Relaxed structures: C2/m CuAl(001) on Pm-3m RbGeI3(100)

6 cells of CuAl(001) on 4 of RbGeI3(100), with [100] along [001]; the film is strained by −2.4% and −4.4% in the plane and +3.0% along its normal. The learned potential PET-MAD placed the film on the substrate, for up to three pairs of terminations. DFT then relaxed up to 6 Å on each side of the interface, with the rest of the substrate held and the rest of the film rigid, and the same atoms of each slab alone.

The interface (90 Al, 90 Cu, 16 Ge, 48 I and 16 Rb atoms), relaxed in r2SCAN+rVV10:
260
Lattice="0 11.6519 0 -11.6519 0 0 0 0 53.76" pbc="T T F"
I -3.675 0.191 6.59
I -3.675 6.017 6.59
Ge -2.766 2.737 6.775
Ge -2.766 8.563 6.775
I -0.131 2.449 7.2
I -0.131 8.275 7.2
I -3.428 3.052 9.464
I -3.428 8.878 9.464
I -8.545 2.946 9.56
I -8.545 8.772 9.56
Rb -11.451 5.503 9.735
Rb -11.451 11.329 9.735
Rb -5.93 0.075 9.908
Rb -5.93 5.901 9.908
I -8.739 0 12.492
I -2.913 0 12.492
Ge -8.739 2.913 12.492
I -5.826 2.913 12.492
Ge -2.913 2.913 12.492
I 0 2.913 12.492
I -8.739 5.826 12.492
I -2.913 5.826 12.492
Ge -8.739 8.739 12.492
I -5.826 8.739 12.492
Ge -2.913 8.739 12.492
I 0 8.739 12.492
Rb -5.826 0 15.405
Rb 0 0 15.405
I -8.739 2.913 15.405
I -2.913 2.913 15.405
Rb -5.826 5.826 15.405
Rb 0 5.826 15.405
I -8.739 8.739 15.405
I -2.913 8.739 15.405
I -8.739 0 18.318
I -2.913 0 18.318
Ge -8.739 2.913 18.318
I -5.826 2.913 18.318
Ge -2.913 2.913 18.318
I 0 2.913 18.318
I -8.739 5.826 18.318
I -2.913 5.826 18.318
Ge -8.739 8.739 18.318
I -5.826 8.739 18.318
Ge -2.913 8.739 18.318
I 0 8.739 18.318
Rb -5.826 0 21.231
Rb 0 0 21.231
I -8.739 2.913 21.231
I -2.913 2.913 21.231
Rb -5.826 5.826 21.231
Rb 0 5.826 21.231
I -8.739 8.739 21.231
I -2.913 8.739 21.231
I -8.739 0 24.144
I -2.913 0 24.144
Ge -8.739 2.913 24.144
I -5.826 2.913 24.144
Ge -2.913 2.913 24.144
I 0 2.913 24.144
I -8.739 5.826 24.144
I -2.913 5.826 24.144
Ge -8.739 8.739 24.144
I -5.826 8.739 24.144
Ge -2.913 8.739 24.144
I 0 8.739 24.144
Rb -11.568 11.641 26.375
Rb -5.843 0.02 26.457
Rb -0.147 5.822 26.623
Rb -5.701 5.843 26.805
I -8.909 2.648 27.144
I -2.773 3.044 27.06
I -2.793 8.616 27.085
I -8.847 9.037 27.144
I -5.702 2.309 29.426
I -1.332 0.07 29.519
I -9.497 5.886 29.477
I -5.681 9.62 29.512
Ge -9.549 1.439 29.912
Ge -9.532 10.345 29.927
Cu -0.078 2.055 30.931
Cu -0.079 9.738 30.922
Cu -9.73 3.772 31.022
Cu -9.724 8.019 31.026
Cu -7.724 2.207 31.284
Cu -1.993 3.681 31.281
Cu -1.993 8.113 31.257
Cu -7.723 9.569 31.342
Cu -3.92 2.218 31.376
Cu -3.925 9.559 31.446
Cu -5.832 3.759 31.518
Cu -5.835 7.99 31.454
Al -0.02 4.139 32.48
Al -0.02 7.653 32.458
Cu -7.956 0.065 32.646
Al -1.892 1.571 32.577
Al -9.799 1.754 32.573
Al -7.894 4.44 32.619
Al -7.885 7.318 32.587
Al -3.818 7.264 32.63
Al -9.804 10.043 32.602
Al -1.883 10.206 32.602
Al -3.81 4.501 32.669
Cu -9.927 5.888 32.719
Cu -5.877 5.89 32.739
Cu -1.753 5.893 32.707
Cu -11.566 0.068 32.751
Cu -3.826 0.069 32.769
Al -5.862 1.407 32.755
Al -5.866 10.371 32.834
Cu -7.81 2.186 33.972
Cu -3.888 2.214 33.966
Cu -5.854 3.79 34.022
Cu -9.759 7.979 34.017
Cu -5.855 8.025 33.955
Cu -7.827 9.622 34.044
Cu -3.874 9.605 34.038
Cu -0.037 2.152 34.086
Cu -9.769 3.812 34.074
Cu -1.925 3.809 34.108
Cu -1.938 7.992 34.058
Cu -0.035 9.641 34.126
Al -7.775 0.015 35.295
Al -3.929 0.002 35.334
Al -9.745 5.828 35.347
Al -5.841 5.831 35.315
Al -1.971 5.835 35.335
Al -0.016 0.001 35.367
Al -9.728 1.94 35.536
Al -1.993 1.936 35.54
Al -7.792 7.754 35.512
Al -3.917 7.772 35.536
Al -0.024 7.753 35.542
Al -5.848 1.971 35.556
Al -7.801 3.933 35.751
Al -3.887 3.928 35.768
Al -0.035 3.929 35.808
Al -9.73 9.75 35.785
Al -5.859 9.735 35.785
Al -1.976 9.755 35.786
Cu -9.731 0.134 37.056
Cu -5.848 0.134 37.056
Cu -1.964 0.134 37.056
Cu -7.801 1.732 37.136
Cu -3.917 1.732 37.136
Cu -0.033 1.732 37.136
Cu -7.79 5.96 37.056
Cu -3.906 5.96 37.056
Cu -0.021 5.96 37.056
Cu -9.743 7.558 37.136
Cu -5.859 7.558 37.136
Cu -1.975 7.558 37.136
Al -9.738 5.309 38.436
Al -5.854 5.309 38.436
Al -1.971 5.309 38.436
Al -7.796 11.135 38.436
Al -3.913 11.135 38.436
Al -0.029 11.135 38.436
Al -9.737 2.435 38.469
Al -5.853 2.435 38.469
Al -1.969 2.435 38.469
Cu -7.797 3.871 38.453
Cu -3.913 3.871 38.453
Cu -0.029 3.871 38.453
Al -7.795 8.261 38.469
Al -3.911 8.261 38.469
Al -0.027 8.261 38.469
Cu -9.739 9.697 38.453
Cu -5.855 9.697 38.453
Cu -1.971 9.697 38.453
Cu -9.733 0.185 39.768
Cu -5.849 0.185 39.768
Cu -1.965 0.185 39.768
Cu -7.803 1.784 39.849
Cu -3.919 1.784 39.849
Cu -0.035 1.784 39.849
Cu -7.791 6.011 39.768
Cu -3.907 6.011 39.768
Cu -0.023 6.011 39.768
Cu -9.745 7.61 39.849
Cu -5.861 7.61 39.849
Cu -1.977 7.61 39.849
Al -7.784 3.829 41.102
Al -3.9 3.829 41.102
Al -0.016 3.829 41.102
Al -9.726 9.655 41.102
Al -5.842 9.655 41.102
Al -1.958 9.655 41.102
Al -9.737 5.779 41.343
Al -5.853 5.779 41.343
Al -1.969 5.779 41.343
Al -7.795 11.605 41.343
Al -3.911 11.605 41.343
Al -0.027 11.605 41.343
Al -9.749 1.9 41.581
Al -5.865 1.9 41.581
Al -1.981 1.9 41.581
Al -7.807 7.726 41.581
Al -3.923 7.726 41.581
Al -0.039 7.726 41.581
Cu -9.735 3.946 42.829
Cu -5.851 3.946 42.829
Cu -1.967 3.946 42.829
Cu -7.793 9.772 42.829
Cu -3.909 9.772 42.829
Cu -0.025 9.772 42.829
Cu -7.796 5.537 42.874
Cu -3.912 5.537 42.874
Cu -0.028 5.537 42.874
Cu -9.738 11.363 42.874
Cu -5.854 11.363 42.874
Cu -1.97 11.363 42.874
Al -7.795 0.404 44.244
Al -3.911 0.404 44.244
Al -0.027 0.404 44.244
Cu -9.738 1.842 44.164
Cu -5.854 1.842 44.164
Cu -1.97 1.842 44.164
Al -7.795 3.284 44.224
Al -3.911 3.284 44.224
Al -0.027 3.284 44.224
Al -9.737 6.23 44.244
Al -5.853 6.23 44.244
Al -1.969 6.23 44.244
Cu -7.796 7.668 44.164
Cu -3.912 7.668 44.164
Cu -0.028 7.668 44.164
Al -9.737 9.11 44.224
Al -5.853 9.11 44.224
Al -1.969 9.11 44.224
Cu -9.738 3.977 45.548
Cu -5.854 3.977 45.548
Cu -1.97 3.977 45.548
Cu -7.795 9.803 45.548
Cu -3.912 9.803 45.548
Cu -0.028 9.803 45.548
Cu -7.795 5.549 45.586
Cu -3.911 5.549 45.586
Cu -0.028 5.549 45.586
Cu -9.737 11.375 45.586
Cu -5.853 11.375 45.586
Cu -1.97 11.375 45.586
Al -9.739 1.857 46.76
Al -5.855 1.857 46.76
Al -1.971 1.857 46.76
Al -7.797 7.683 46.76
Al -3.913 7.683 46.76
Al -0.029 7.683 46.76
Al -7.796 3.724 47.271
Al -3.912 3.724 47.271
Al -0.028 3.724 47.271
Al -9.738 5.788 47.272
Al -5.854 5.788 47.272
Al -1.97 5.788 47.272
Al -9.738 9.55 47.271
Al -5.854 9.55 47.271
Al -1.97 9.55 47.271
Al -7.796 11.614 47.272
Al -3.912 11.614 47.272
Al -0.028 11.614 47.272

The strained slab of C2/m CuAl(001) alone (90 Al and 90 Cu atoms), relaxed in r2SCAN+rVV10:
180
Lattice="0 11.6519 0 -11.6519 0 0 0 0 30.24" pbc="T T F"
Cu -7.78 2.28 7.114
Cu -3.896 2.28 7.114
Cu -0.012 2.28 7.114
Cu -9.722 3.713 7.138
Cu -5.838 3.713 7.138
Cu -1.954 3.713 7.138
Cu -9.722 8.106 7.114
Cu -5.838 8.106 7.114
Cu -1.954 8.105 7.114
Cu -7.78 9.539 7.138
Cu -3.896 9.539 7.138
Cu -0.012 9.539 7.138
Al -9.722 1.519 8.332
Al -5.838 1.519 8.332
Al -1.954 1.519 8.332
Al -7.78 7.345 8.332
Al -3.896 7.345 8.332
Al -0.012 7.345 8.332
Al -7.78 4.444 8.367
Al -3.896 4.445 8.367
Al -0.012 4.445 8.367
Al -9.722 10.271 8.367
Al -5.838 10.271 8.367
Al -1.954 10.271 8.367
Cu -7.78 0.075 8.524
Cu -3.896 0.075 8.524
Cu -0.012 0.075 8.524
Cu -9.722 5.901 8.524
Cu -5.838 5.901 8.524
Cu -1.954 5.901 8.524
Cu -7.78 2.188 9.793
Cu -3.896 2.188 9.793
Cu -0.012 2.188 9.793
Cu -9.722 3.8 9.843
Cu -5.838 3.8 9.843
Cu -1.954 3.8 9.843
Cu -9.722 8.014 9.793
Cu -5.838 8.014 9.793
Cu -1.954 8.014 9.793
Cu -7.779 9.626 9.843
Cu -3.896 9.626 9.843
Cu -0.012 9.626 9.843
Al -7.778 0.003 11.109
Al -3.894 0.003 11.109
Al -0.01 0.003 11.109
Al -9.72 5.829 11.109
Al -5.836 5.829 11.109
Al -1.952 5.829 11.109
Al -9.722 1.938 11.301
Al -5.838 1.938 11.301
Al -1.954 1.938 11.301
Al -7.78 7.764 11.301
Al -3.896 7.764 11.301
Al -0.013 7.764 11.301
Al -7.779 3.929 11.548
Al -3.895 3.929 11.548
Al -0.011 3.929 11.548
Al -9.721 9.755 11.548
Al -5.837 9.755 11.548
Al -1.953 9.755 11.548
Cu -9.714 0.134 12.829
Cu -5.83 0.134 12.829
Cu -1.946 0.134 12.829
Cu -7.772 5.96 12.829
Cu -3.888 5.96 12.829
Cu -0.004 5.96 12.829
Cu -7.784 1.732 12.909
Cu -3.9 1.732 12.909
Cu -0.016 1.732 12.909
Cu -9.726 7.558 12.909
Cu -5.842 7.558 12.909
Cu -1.958 7.558 12.909
Al -9.72 2.436 14.242
Al -5.836 2.436 14.242
Al -1.952 2.436 14.242
Cu -7.78 3.872 14.226
Cu -3.896 3.872 14.226
Cu -0.012 3.872 14.226
Al -9.721 5.31 14.209
Al -5.837 5.31 14.209
Al -1.953 5.31 14.209
Al -7.778 8.262 14.242
Al -3.894 8.262 14.242
Al -0.01 8.262 14.242
Cu -9.722 9.697 14.226
Cu -5.838 9.697 14.226
Cu -1.954 9.697 14.226
Al -7.779 11.136 14.209
Al -3.895 11.136 14.209
Al -0.011 11.136 14.209
Cu -9.716 0.186 15.54
Cu -5.832 0.186 15.54
Cu -1.948 0.186 15.54
Cu -7.774 6.012 15.54
Cu -3.89 6.012 15.54
Cu -0.006 6.012 15.54
Cu -7.786 1.784 15.622
Cu -3.902 1.784 15.622
Cu -0.018 1.784 15.622
Cu -9.728 7.61 15.622
Cu -5.844 7.61 15.622
Cu -1.96 7.61 15.622
Al -7.767 3.829 16.874
Al -3.883 3.829 16.874
Al 0.001 3.829 16.874
Al -9.709 9.655 16.874
Al -5.825 9.655 16.874
Al -1.941 9.655 16.874
Al -9.72 5.779 17.115
Al -5.836 5.779 17.115
Al -1.952 5.779 17.115
Al -7.778 11.605 17.115
Al -3.894 11.605 17.115
Al -0.01 11.605 17.115
Al -9.732 1.901 17.354
Al -5.848 1.901 17.354
Al -1.964 1.901 17.354
Al -7.79 7.727 17.354
Al -3.906 7.727 17.354
Al -0.022 7.727 17.354
Cu -9.718 3.946 18.602
Cu -5.834 3.946 18.602
Cu -1.95 3.946 18.602
Cu -7.779 5.538 18.646
Cu -3.894 5.538 18.646
Cu -0.011 5.538 18.646
Cu -7.776 9.772 18.602
Cu -3.892 9.772 18.602
Cu -0.008 9.772 18.602
Cu -9.72 11.364 18.646
Cu -5.837 11.364 18.646
Cu -1.952 11.364 18.646
Cu -9.721 1.843 19.937
Cu -5.837 1.843 19.937
Cu -1.953 1.843 19.937
Cu -7.779 7.669 19.937
Cu -3.895 7.669 19.937
Cu -0.011 7.669 19.937
Al -7.778 0.405 20.017
Al -3.894 0.405 20.017
Al -0.01 0.405 20.017
Al -7.778 3.285 19.997
Al -3.894 3.285 19.997
Al -0.01 3.285 19.997
Al -9.72 6.231 20.017
Al -5.836 6.231 20.017
Al -1.952 6.231 20.017
Al -9.72 9.111 19.997
Al -5.836 9.111 19.997
Al -1.952 9.111 19.997
Cu -9.72 3.978 21.321
Cu -5.836 3.978 21.321
Cu -1.952 3.978 21.321
Cu -7.778 9.804 21.321
Cu -3.894 9.804 21.321
Cu -0.011 9.804 21.321
Cu -7.778 5.549 21.358
Cu -3.894 5.549 21.358
Cu -0.01 5.549 21.358
Cu -9.72 11.375 21.358
Cu -5.836 11.375 21.358
Cu -1.952 11.375 21.358
Al -9.722 1.857 22.533
Al -5.838 1.857 22.533
Al -1.954 1.857 22.533
Al -7.78 7.683 22.533
Al -3.896 7.683 22.533
Al -0.012 7.683 22.533
Al -7.779 3.724 23.044
Al -3.895 3.724 23.044
Al -0.011 3.724 23.044
Al -9.721 5.789 23.044
Al -5.837 5.789 23.044
Al -1.953 5.789 23.044
Al -9.721 9.55 23.044
Al -5.837 9.55 23.044
Al -1.953 9.55 23.044
Al -7.779 11.615 23.044
Al -3.895 11.615 23.044
Al -0.011 11.615 23.044
